Relaxed crystal structures

CsAgO (Cmcm), relaxed in r2SCAN:
{"group": "Cmcm", "cell": {"a": 5.757, "b": 11.265, "c": 5.548}, "sites": [["Cs", "4c", 0, 0.7001, 0.25], ["Ag", "4a", 0, 0, 0], ["O", "4c", 0, 0.1342, 0.25]]}

CsRbO (Pmn21), relaxed in r2SCAN:
{"group": "Pmn2_1", "cell": {"a": 4.374, "b": 5.724, "c": 7.068}, "sites": [["Cs", "2a", 0, 0.7259, 0.272], ["Rb", "2a", 0, 0.7906, 0.7647], ["O", "2a", 0, 0.1755, 0.0234]]}

CsRbO (Imma), relaxed in r2SCAN:
{"group": "Imma", "cell": {"a": 8.283, "b": 8.339, "c": 11.564}, "sites": [["Cs", "8h", 0, 0.017, 0.2565], ["Rb", "8i", 0.215, 0.25, 0.4851], ["O", "4b", 0, 0, 0.5], ["O", "4c", 0.25, 0.25, 0.25]]}

CsRbO (R-3m), relaxed in r2SCAN:
{"group": "R-3m", "cell": {"a": 4.353, "c": 33.472}, "sites": [["Cs", "6c", 0, 0, 0.1138], ["Rb", "6c", 0, 0, 0.3693], ["O", "6c", 0, 0, 0.2626]]}

CsRbO (P21/m), relaxed in r2SCAN:
{"group": "P2_1/m", "cell": {"a": 7.382, "b": 4.488, "c": 5.496, "beta": 109.06}, "sites": [["Cs", "2e", 0.5777, 0.25, 0.7669], ["Rb", "2e", 0.0448, 0.25, 0.7542], ["O", "2e", 0.2172, 0.25, 0.3365]]}
